Relaxed structures: amorphous Lu37Hf34Ti29 oxide

A learned potential made each cell by melting and quenching, and DFT then relaxed it at 0 K.

A cell of the glass, with its volume free (Hf12Lu14O65Ti10), relaxed in r2SCAN+rVV10:
101
Lattice="10.9044 0 0 0 10.9044 0 0 0 10.9044" pbc="T T T"
Ti 0.114 0.921 0.139
Lu 0.212 8.309 0.13
Ti 8.099 4.191 0.519
O 6.989 10.203 0.607
O 1.793 6.601 0.657
O 8.121 2.432 0.774
O 10.066 6.534 0.885
Hf 4.829 10.615 0.906
O 9.345 9.327 1.022
O 5.547 1.717 1.177
Hf 5.152 5.51 1.265
O 3.505 9.061 1.314
O 3.671 4.139 1.389
O 0.414 4.326 1.618
O 6.395 7.128 1.784
O 10.721 0.893 1.995
O 8.277 4.923 2.133
O 0.862 9.184 2.132
O 3.47 0.58 2.185
Hf 7.327 1.151 2.217
Hf 7.37 8.798 2.303
Lu 2.168 5.379 2.596
O 3.974 6.615 2.599
Ti 9.794 6.175 2.677
Ti 10.245 10.043 2.658
O 5.921 10.434 2.708
Lu 4.132 2.583 2.826
Lu 10.77 2.899 3.087
O 8.399 10.535 3.1
O 5.635 4.748 3.191
O 9.052 7.761 3.237
Hf 2.571 9.857 3.22
O 0.498 6.475 3.429
O 8.729 2.137 3.477
O 6.226 2.072 3.67
O 2.025 3.317 3.675
Ti 5.468 6.674 3.85
Lu 7.525 3.951 3.976
O 9.723 4.683 4.144
O 6.453 8.316 4.055
O 1.666 0.427 4.183
O 2.066 8.328 4.512
O 10.397 9.922 4.491
O 3.985 9.832 4.732
Lu 5.461 0.359 4.869
Lu 9.242 0.724 5.135
O 3.985 1.997 5.053
O 7.017 5.928 5.131
Lu 0.054 7.851 5.118
O 10.798 2.445 5.242
O 4.44 6.95 5.22
Hf 1.922 1.97 5.383
O 7.367 10.681 5.805
Lu 7.193 8.454 6.012
O 8.03 3.61 6.09
Hf 3.33 8.457 6.108
Hf 10.13 4.307 6.159
O 0.493 5.893 6.355
O 9.258 8.188 6.574
O 2.506 3.546 6.677
Ti 7.262 5.227 6.799
Lu 4.579 3.05 6.931
O 1.257 8.366 6.953
O 5.431 0.947 7.115
O 5.33 8.807 7.111
O 9.065 1.084 7.282
O 1.498 1.151 7.368
O 9.02 5.428 7.507
O 3.39 6.852 7.54
Ti 7.275 0.728 7.606
O 5.681 4.786 7.601
O 7.146 6.985 7.671
O 3.209 9.992 7.679
O 10.804 3.38 7.78
Hf 1.508 6.53 7.991
Lu 1.128 10.062 8.303
Hf 9.091 7.362 8.381
Hf 1.8 2.902 8.472
Ti 4.81 10.115 8.48
Lu 5.213 6.944 8.573
O 7.134 10.228 8.709
O 7.161 2.235 8.775
O 3.785 2.805 8.885
Lu 9.334 2.452 8.996
O 1.736 4.87 9.219
O 10.004 9.143 9.16
O 10.786 6.663 9.306
O 1.988 8.198 9.564
O 4.653 8.794 9.779
O 4.759 0.465 9.909
O 7.913 7.968 9.967
Lu 5.495 2.534 10.106
O 9.472 0.611 10.168
O 0.583 2.491 10.205
O 9.39 4.373 10.153
Ti 8.352 9.688 10.2
O 4.348 6.379 10.505
O 1.149 10.534 10.455
Hf 0.338 5.122 10.704
O 6.378 4.47 10.851
Ti 3.199 7.776 10.891

A cell of the glass, with its volume free (Hf12Lu12O64Ti11), relaxed in r2SCAN+rVV10:
99
Lattice="10.9334 0 0 0 10.9334 0 0 0 10.9334" pbc="T T T"
O 3.488 5.901 0.444
Ti 6.178 6.489 0.385
Lu 7.699 9.383 0.65
O 4.647 2.33 0.974
Lu 1.547 6.386 1.047
O 6.993 0.399 1.144
Lu 0.567 1.642 1.061
Hf 0.462 9.344 1.072
O 5.89 8.19 1.158
O 9.68 8.485 1.213
O 2.255 3.145 1.294
Ti 9.253 4.097 1.37
O 7.544 3.185 1.692
Hf 4.062 4.331 1.689
O 10.76 5.319 1.731
O 5.662 5.838 2.216
O 10.265 2.801 2.409
O 0.988 10.8 2.469
O 8.478 5.4 2.561
O 0.991 7.905 2.554
O 2.612 5.379 2.798
Lu 6.875 1.452 2.976
Lu 9.794 7.103 2.993
O 7.847 8.45 2.977
O 5.228 3.423 3.121
Hf 5.747 7.773 3.158
Lu 0.977 4.025 3.306
O 3.904 7.995 3.516
Hf 6.911 4.583 3.567
O 8.314 0.359 4.204
Ti 0.823 10.256 4.245
O 2.657 2.784 4.293
O 7.808 2.983 4.257
Lu 2.226 7.1 4.295
O 0.249 5.949 4.437
O 10.203 9.345 4.392
O 6.002 9.498 4.432
O 6.75 6.46 4.486
O 5.396 1.174 4.553
Hf 8.071 9.414 4.686
Ti 4.402 2.729 4.752
O 0.457 0.741 5.209
Lu 9.392 1.985 5.156
O 0.098 3.382 5.22
O 5.631 4.209 5.374
O 3.575 10.63 5.437
O 1.619 9.009 5.514
O 3.168 5.749 5.628
O 8.916 7.68 5.598
Ti 5.35 10.628 5.782
O 8.702 5.016 5.919
Ti 7.7 6.431 6.166
Lu 1.749 2.285 6.333
Hf 10.797 5.124 6.277
Ti 4.708 5.441 6.34
O 3.985 2.49 6.541
O 5.746 6.909 6.72
Lu 10.6 8.638 6.71
O 7.184 9.548 6.665
Ti 2.819 9.875 6.95
O 8.699 1.853 7.142
O 0.561 6.785 7.146
O 6.128 0.902 7.163
O 1.445 4.23 7.271
O 4.57 9.415 7.454
O 2.281 0.525 7.573
O 9.795 10.377 7.669
Ti 5.437 2.544 7.878
O 4.801 4.472 7.923
Hf 7.949 0.108 8.033
O 7.855 6.861 8.045
O 1.419 9.159 8.13
O 0.164 2.203 8.24
O 9.901 4.704 8.227
Hf 6.175 8.303 8.19
O 2.792 6.66 8.624
O 6.968 3.179 8.663
Lu 0.557 0.174 8.923
Hf 9.059 2.878 8.885
Ti 1.186 7.459 8.979
O 10.2 7.91 9.009
Hf 0.883 3.985 9.171
O 4.769 1.859 9.397
O 7.188 9.572 9.381
Hf 4.074 5.469 9.504
Hf 9.193 6.277 9.485
O 5.432 7.042 9.626
O 8.281 1.214 9.72
O 2.818 3.747 9.714
O 0.485 5.835 10.006
O 2.119 0.903 10.516
O 10.609 3.003 10.549
O 8.617 4.421 10.516
Ti 3.338 2.179 10.657
O 1.513 8.223 10.733
Lu 6.587 2.367 10.836
O 5.533 4.632 10.891
O 7.855 6.954 10.885
O 10.666 10.848 10.916

A cell of the glass, with its volume free (Hf12Lu14O65Ti10), relaxed in r2SCAN+rVV10:
101
Lattice="10.8498 0 0 0 10.8498 0 0 0 10.8498" pbc="T T T"
Ti 9.409 3.323 0.069
Lu 5.417 2.388 0.204
Lu 3.23 8.436 0.154
O 1.571 10.364 0.316
O 3.396 1.789 0.469
O 5.349 7.895 0.476
Hf 10.702 6.23 0.733
O 1.617 5.061 0.794
Ti 5.757 9.902 1.074
Lu 10.367 0.567 1.193
O 8.726 2.037 1.295
O 8.983 7.16 1.441
O 9.575 4.538 1.506
O 6.2 0.754 1.627
O 4.121 5.221 1.756
Hf 2.726 0.452 1.882
O 6.236 3.403 1.886
O 4.065 9.744 2.042
O 2.966 7.441 2.152
O 6.883 8.771 2.171
O 1.047 1.637 2.303
Lu 5.192 7.078 2.443
Ti 2.356 5.613 2.464
O 0.526 6.224 2.679
O 9.778 9.908 2.728
Hf 7.27 1.973 2.9
Ti 8.539 5.176 2.915
O 6.988 6.047 3.032
O 2.457 3.909 3.217
O 1.565 10.137 3.198
Lu 4.574 3.585 3.279
Lu 8.498 8.212 3.45
O 3.479 1.411 3.564
O 8.264 3.662 3.878
Hf 1.663 2.285 4.131
Lu 2.679 8.543 4.094
Ti 10.847 10.055 4.235
O 8.415 1.079 4.318
O 5.789 2.077 4.311
O 9.211 6.137 4.334
O 2.563 6.202 4.412
O 4.752 7.759 4.579
O 0.56 8.325 4.73
O 5.087 4.983 4.798
Lu 0.438 6.109 4.91
O 0.278 0.96 4.978
O 0.583 3.77 5.062
O 5.96 10.193 5.172
O 7.376 7.675 5.339
O 9.202 9.518 5.347
Lu 9.617 2.576 5.427
O 3.248 10.197 5.479
Hf 4.461 1.013 5.577
Lu 7.146 5.412 5.683
Ti 3.966 6.12 5.703
Hf 7.784 0.047 5.921
O 2.953 2.46 5.868
Ti 5.87 8.477 5.927
O 2.811 7.729 6.486
O 8.284 3.747 6.619
O 6.284 1.321 6.796
O 5.531 6.573 6.86
O 3.251 5.149 7.066
O 0.435 5.502 7.076
O 8.897 1.167 7.235
Hf 1.776 3.629 7.19
Lu 8.999 8.167 7.234
Ti 3.218 9.434 7.23
O 8.455 6.173 7.298
O 10.628 3.08 7.409
O 7.335 9.488 7.366
O 4.904 8.89 7.567
O 3.96 0.395 7.688
O 6.112 4.083 7.736
O 0.177 8.142 7.825
Ti 7.154 2.609 7.875
Hf 9.58 4.751 8.049
Lu 1.827 6.792 8.226
O 0.84 10.723 8.25
O 1.76 2.173 8.505
Hf 10.528 1.405 8.64
Hf 5.374 5.662 8.733
Lu 5.938 10.533 8.716
O 2.493 9.011 8.94
O 1.876 4.643 9.086
O 8.601 3.16 9.208
O 6.438 1.712 9.346
Lu 2.717 0.585 9.488
Hf 0.206 9.205 9.526
O 9.148 8.205 9.607
O 6.871 6.33 9.746
O 3.615 6.491 9.688
O 4.63 4.106 9.946
O 10.021 5.146 9.978
O 9.868 10.81 10.027
Ti 3.006 4.859 10.421
O 4.497 10.32 10.391
O 10.817 2.336 10.531
O 7.009 9.72 10.467
O 1.013 7.563 10.554
Hf 7.602 7.842 10.846

A cell of the glass, with its volume free (Hf12Lu12O62Ti10), relaxed in r2SCAN+rVV10:
96
Lattice="10.6799 0 0 0 10.6799 0 0 0 10.6799" pbc="T T T"
O 0.684 2.208 0.022
Ti 6.922 4.94 0.077
O 3.492 3.307 0.237
Ti 4.843 0.517 0.447
O 3.036 0.084 0.503
Hf 0.859 6.759 0.513
Ti 1.596 3.589 0.638
O 1.082 8.843 0.642
Hf 9.602 9.392 0.673
O 4.214 8.071 0.892
Lu 6.385 8.373 0.935
O 8.45 1.776 1.279
O 5.54 4.968 1.274
O 5.598 1.963 1.371
O 0.408 4.869 1.39
O 9.747 7.422 1.392
O 8.227 4.875 1.637
O 7.93 9.738 1.645
O 5.39 10.194 1.803
O 2.314 6.469 1.947
Ti 1.778 10.158 1.858
Hf 4.549 3.5 2.017
O 10.59 10.609 2.039
Ti 8.746 3.158 2.332
O 2.531 3.402 2.491
O 5.775 7.349 2.843
Lu 6.978 0.659 2.863
Hf 8.966 6.317 2.936
Hf 3.749 7.581 2.871
O 10.345 2.715 3.087
O 2.441 9.068 3.113
O 1.887 0.883 3.163
O 7.361 2.832 3.42
Lu 1.502 5.069 3.43
Ti 0.033 0.985 3.721
O 8.286 7.978 3.711
O 5.006 1.038 4.068
O 4.634 3.782 4.124
O 10.381 5.882 4.172
O 8.911 0.611 4.351
O 3.177 6.221 4.368
Lu 2.999 2.037 4.516
O 7.829 5.616 4.579
O 0.178 9.671 4.574
O 6.819 9.794 4.718
Lu 6.381 7.526 4.881
O 4.366 8.701 4.902
Hf 8.991 9.265 5.017
Lu 6.651 3.875 5.138
Ti 5.131 10.353 5.247
O 2.024 3.883 5.34
O 0.646 1.668 5.4
O 9.579 3.607 5.667
Hf 3.798 4.905 5.771
Lu 1.898 9.396 5.767
O 3.304 0.43 5.948
Ti 9.226 5.648 6.077
O 5.545 5.859 6.123
O 9.406 7.509 6.241
O 7.3 2.372 6.365
Lu 9.081 1.356 6.52
Ti 0.454 3.328 6.465
O 4.69 3.247 6.87
O 8.607 9.965 6.918
O 0.2 5.144 7.029
O 5.565 0.091 7.1
O 1.455 7.809 7.101
O 6.84 8.101 7.146
O 7.877 5.275 7.241
O 0.617 10.279 7.299
O 3.141 5.294 7.621
Ti 3.967 0.95 7.712
O 2.539 2.271 7.98
O 10.432 2.333 7.975
Hf 6.232 6.42 8.064
Lu 10.07 8.701 8.078
Hf 1.427 6.229 8.222
Lu 6.548 2.811 8.264
Hf 7.032 9.803 8.341
O 4.74 7.599 8.622
O 3.092 10.288 8.558
O 7.78 1.037 8.676
Lu 1.218 0.799 8.921
Hf 3.618 3.751 8.917
O 5.523 4.645 9.13
O 4.828 1.808 9.195
O 10.548 6.941 9.368
O 1.748 4.586 9.708
O 8.279 8.918 9.656
O 7.851 3.627 9.847
O 2.364 7.127 9.817
Hf 3.616 8.627 9.783
O 10.178 10.586 9.818
O 5.582 9.86 9.931
Lu 9.243 1.966 9.958
O 6.993 6.6 10.099

A cell of the glass, with its volume free (Hf12Lu14O65Ti10), relaxed in r2SCAN+rVV10:
101
Lattice="10.8807 0 0 0 10.8807 0 0 0 10.8807" pbc="T T T"
Hf 5.299 5.545 0.442
O 1.995 7.061 0.432
Ti 0.798 5.727 0.507
O 1.487 1.503 0.574
Ti 6.554 8.286 0.557
O 2.414 9.607 0.589
O 6.892 4.342 0.729
O 9.528 0.714 0.9
O 4.205 0.964 1.054
O 9.368 3.673 1.148
Ti 3.154 2.363 1.166
O 4.954 9.105 1.207
O 10.15 6.481 1.323
Lu 0.599 10.527 1.309
O 6.973 6.748 1.462
O 7.775 9.499 1.519
O 7.277 1.906 1.558
O 4.489 3.904 1.642
O 4.069 6.406 1.817
Hf 8.479 5.408 1.915
Lu 5.994 0.128 1.955
Hf 3.161 8.311 2.08
Hf 9.419 2.079 2.398
Ti 6.223 3.251 2.395
O 1.229 5.377 2.361
O 2.399 3.01 2.745
O 0.971 8.869 2.772
Hf 3.161 5.054 3.127
O 0.215 1.067 3.195
Hf 0.221 6.998 3.209
O 7.312 4.392 3.346
O 5.446 2.027 3.425
O 9.014 6.659 3.466
Lu 7.902 8.556 3.475
O 3.75 9.556 3.54
O 10.189 3.713 3.566
O 2.488 7.015 3.719
O 5.911 7.744 3.747
O 6.592 10.421 3.933
O 8.315 2.011 4.039
Hf 1.034 2.745 4.352
O 9.721 9.257 4.436
O 4.567 5.044 4.629
Lu 0.804 10.335 4.715
O 2.147 4.327 4.929
Hf 5.144 9.271 4.941
Ti 8.943 3.583 5.064
Lu 6.594 1.368 5.173
O 0.338 6.808 5.212
O 1.954 1.261 5.347
Lu 6.328 6.357 5.308
O 7.247 8.474 5.704
O 10.467 2.765 5.833
O 8.233 5.12 5.801
Lu 2.458 7.512 5.877
O 2.481 9.666 6.033
O 4.958 0.194 6.125
O 4.615 7.682 6.116
Ti 3.59 4.336 6.169
Hf 8.963 9.413 6.322
O 7.869 0.206 6.482
O 7.951 2.693 6.49
O 10.603 10.629 6.548
Hf 3.057 0.538 6.934
O 5.317 3.914 6.916
Ti 10.624 6.61 6.929
O 3.147 5.755 7.13
O 3.123 2.736 7.222
O 9.104 7.514 7.277
Lu 9.637 1.454 7.351
O 0.008 4.874 7.373
O 1.025 7.679 7.553
Lu 7.315 4.36 7.681
O 6.618 6.42 7.679
Lu 6.614 0.219 8.328
Lu 4.568 7.063 8.317
O 5.965 8.953 8.269
Ti 7.473 7.969 8.414
O 8.473 9.609 8.4
O 4.494 0.845 8.616
O 1.91 0.622 8.723
Hf 4.575 2.991 8.691
O 10.792 2.554 8.872
O 3.261 8.654 8.943
O 6.505 2.621 8.998
Ti 10.588 4.518 9.102
O 8.559 0.981 9.278
O 8.771 4.369 9.268
O 4.732 4.899 9.52
Ti 1.485 2.076 9.706
O 0.024 6.291 9.672
Lu 1.27 8.275 9.655
O 3.195 2.81 10.196
O 7.974 8.076 10.201
Lu 4.113 10.161 10.203
O 5.451 7.284 10.296
Lu 8.091 2.688 10.503
O 1.022 4.112 10.475
O 10.593 9.492 10.532
Hf 8.705 10.15 10.461
O 6.466 10.46 10.473

A cell of the glass, with its volume free (Hf12Lu12O62Ti10), relaxed in r2SCAN+rVV10:
96
Lattice="10.7771 0 0 0 10.7771 0 0 0 10.7771" pbc="T T T"
O 4.818 9.184 0.068
O 4.18 3.848 0.161
Ti 5.954 7.691 0.23
Ti 0.91 1.025 0.636
O 9.895 0.747 0.689
Hf 2.875 9.232 0.815
O 7.137 0.841 0.853
Hf 5.499 2.149 0.879
O 9.264 3.56 1.06
Lu 7.499 4.737 1.078
O 1.825 5.081 1.116
O 9.286 6.589 1.099
O 3.786 7.188 1.184
O 1.372 8.178 1.524
O 2.271 0.257 1.587
O 6.534 6.803 1.676
O 0.885 2.604 1.773
Hf 8.527 0.049 2.108
O 6.101 3.452 2.34
O 9.643 9.174 2.291
O 4.921 0.956 2.716
Ti 2.245 4.155 2.663
O 3.723 9.394 2.756
Lu 8.304 7.489 2.879
O 3.248 2.63 2.98
O 7.129 9.585 2.999
Lu 9.862 3.262 3.121
Ti 0.497 8.495 3.059
O 8.337 5.102 3.181
Hf 3.722 7.271 3.205
O 3.552 5.237 3.371
Hf 2.561 0.674 3.488
O 9.23 1.184 3.55
Hf 5.135 2.743 3.949
O 0.973 10.058 3.882
Hf 5.429 10.104 3.924
O 0.914 4.397 3.969
O 10.192 7.322 4.025
O 2.01 7.543 4.098
O 5.195 8.009 4.285
O 1.222 1.689 4.537
O 6.274 1.306 4.827
Ti 7.692 5.026 4.923
O 7.565 6.967 4.899
O 5.981 4.379 4.967
O 3.644 0.044 5.082
O 8.947 3.612 5.129
Lu 10.402 0.332 5.266
Lu 0.786 6.286 5.265
O 3.811 3.135 5.495
Lu 1.625 3.273 5.896
Ti 6.302 7.838 5.906
O 6.028 9.711 5.925
Ti 4.369 4.792 6.227
O 2.626 5.297 6.381
O 5.207 6.513 6.535
O 8.591 10.379 6.485
O 10.522 2.07 6.613
Hf 6.847 0.777 6.67
Ti 3.144 0.291 6.833
O 0.231 4.713 6.919
O 7.993 5.176 6.857
O 1.099 10.539 7.014
O 0.903 7.284 7.121
Hf 9.227 3.631 7.171
O 4.825 1.045 7.446
O 2.339 1.924 7.532
O 7.727 2.314 7.604
O 7.221 7.875 7.559
O 4.929 4.246 7.854
O 3.395 9.638 7.898
Hf 0.434 1.308 8.346
Ti 1.235 5.842 8.261
Lu 6.484 5.804 8.267
Hf 8.464 9.351 8.327
Lu 1.307 8.867 8.495
O 7.048 10.764 8.719
O 9.722 0.151 8.883
Lu 3.723 2.829 9.021
O 9.952 2.923 9.025
O 9.972 8.276 9.073
Lu 5.024 10.368 9.122
O 2.26 4.511 9.157
O 2.298 7.089 9.408
O 10.637 5.733 9.486
O 7.951 5.591 9.81
Lu 8.253 1.694 9.854
O 5.199 6.442 9.899
O 1.407 2.097 10.014
Ti 9.19 6.874 10.161
O 7.536 8.284 10.196
O 1.636 10.191 10.187
O 4.37 1.19 10.265
O 6.742 3.133 10.434
Hf 3.337 5.681 10.595
Lu 0.288 3.94 10.71
